Relaxed crystal structures

ScMgPd3 (I4mm), relaxed in r2SCAN:
{"group": "I4mm", "cell": {"a": 3.31, "c": 14.986}, "sites": [["Sc", "2a", 0, 0, 0.603], ["Mg", "2a", 0, 0, 0.3889], ["Pd", "2a", 0, 0, -0.0035], ["Pd", "2a", 0, 0, 0.1938], ["Pd", "2a", 0, 0, 0.8019]]}

ScMgAu3 (I4mm), relaxed in r2SCAN:
{"group": "I4mm", "cell": {"a": 3.497, "c": 14.873}, "sites": [["Sc", "2a", 0, 0, 0.606], ["Mg", "2a", 0, 0, 0.3928], ["Au", "2a", 0, 0, 0], ["Au", "2a", 0, 0, 0.1982], ["Au", "2a", 0, 0, 0.8035]]}

ScPdAu3 (Cm), relaxed in r2SCAN:
{"group": "Cm", "cell": {"a": 9.188, "b": 4.047, "c": 6.511, "beta": 134.62}, "sites": [["Sc", "2a", 0, 0, 0], ["Pd", "2a", 0.3993, 0, 0.1915], ["Au", "2a", 0.6029, 0, 0.8001], ["Au", "2a", 0.1982, 0, 0.5951], ["Au", "2a", 0.7972, 0, 0.392]]}

ScAgAu3 (Cm), relaxed in r2SCAN:
{"group": "Cm", "cell": {"a": 9.396, "b": 4.07, "c": 6.635, "beta": 135.74}, "sites": [["Sc", "2a", 0, 0, 0], ["Ag", "2a", 0.4046, 0, 0.2154], ["Au", "2a", 0.6096, 0, 0.8185], ["Au", "2a", 0.2061, 0, 0.6132], ["Au", "2a", 0.795, 0, 0.4029]]}

ScAgAu3 (Cm), relaxed in PBEsol:
{"group": "Cm", "cell": {"a": 9.27, "b": 4.039, "c": 6.555, "beta": 135.55}, "sites": [["Sc", "2a", 0, 0, 0], ["Ag", "2a", 0.4034, 0, 0.2118], ["Au", "2a", 0.6076, 0, 0.8148], ["Au", "2a", 0.2044, 0, 0.6097], ["Au", "2a", 0.7965, 0, 0.4026]]}

ScPt3H (Pm-3m), relaxed in r2SCAN:
{"group": "Pm-3m", "cell": {"a": 4.045}, "sites": [["Sc", "1a", 0, 0, 0], ["H", "1b", 0.5, 0.5, 0.5], ["Pt", "3c", 0, 0.5, 0.5]]}

ScGaAl3 (Cmmm), relaxed in r2SCAN:
{"group": "Cmmm", "cell": {"a": 4.058, "b": 20.695, "c": 4.009}, "sites": [["Sc", "4i", 0, 0.4003, 0], ["Ga", "4j", 0, 0.0985, 0.5], ["Al", "2a", 0, 0, 0], ["Al", "2c", 0.5, 0, 0.5], ["Al", "4i", 0, 0.2018, 0], ["Al", "4j", 0, 0.297, 0.5]]}

ScGaAl3 (Cmmm), relaxed in PBEsol:
{"group": "Cmmm", "cell": {"a": 4.045, "b": 20.679, "c": 3.996}, "sites": [["Sc", "4i", 0, 0.4007, 0], ["Ga", "4j", 0, 0.0983, 0.5], ["Al", "2a", 0, 0, 0], ["Al", "2c", 0.5, 0, 0.5], ["Al", "4i", 0, 0.2007, 0], ["Al", "4j", 0, 0.2976, 0.5]]}

ScMoB3 (Cmcm), relaxed in PBEsol:
{"group": "Cmcm", "cell": {"a": 3.292, "b": 19.171, "c": 3.092}, "sites": [["Sc", "4c", 0, 0.0712, 0.25], ["Mo", "4c", 0, 0.7942, 0.25], ["B", "4c", 0, 0.3822, 0.25], ["B", "4c", 0, 0.4766, 0.25], ["B", "4c", 0, 0.6675, 0.25]]}

ScPd3Ag (Cm), relaxed in PBEsol:
{"group": "Cm", "cell": {"a": 9.003, "b": 3.994, "c": 6.37, "beta": 136.39}, "sites": [["Sc", "2a", 0, 0, 0], ["Ag", "2a", 0.4109, 0, 0.2273], ["Pd", "2a", 0.6039, 0, 0.8134], ["Pd", "2a", 0.2067, 0, 0.6206], ["Pd", "2a", 0.8037, 0, 0.4103]]}

ScPd3Ag (Cmmm), relaxed in r2SCAN:
{"group": "Cmmm", "cell": {"a": 4.07, "b": 20.264, "c": 3.88}, "sites": [["Sc", "4i", 0, 0.4043, 0], ["Pd", "4j", 0, 0.0992, 0.5], ["Pd", "2a", 0, 0, 0], ["Pd", "2c", 0.5, 0, 0.5], ["Ag", "4i", 0, 0.2002, 0], ["Pd", "4j", 0, 0.3024, 0.5]]}

ScPd3Au (Cmmm), relaxed in PBEsol:
{"group": "Cmmm", "cell": {"a": 4.008, "b": 19.994, "c": 3.901}, "sites": [["Sc", "4i", 0, 0.4033, 0], ["Pd", "4j", 0, 0.099, 0.5], ["Pd", "2a", 0, 0, 0], ["Pd", "2c", 0.5, 0, 0.5], ["Au", "4i", 0, 0.198, 0], ["Pd", "4j", 0, 0.301, 0.5]]}

LiScPd3 (Cmmm), relaxed in r2SCAN:
{"group": "Cmmm", "cell": {"a": 4.069, "b": 19.969, "c": 3.757}, "sites": [["Sc", "4i", 0, 0.402, 0], ["Pd", "4j", 0, 0.1044, 0.5], ["Pd", "2a", 0, 0, 0], ["Pd", "2c", 0.5, 0, 0.5], ["Li", "4i", 0, 0.2064, 0], ["Pd", "4j", 0, 0.298, 0.5]]}
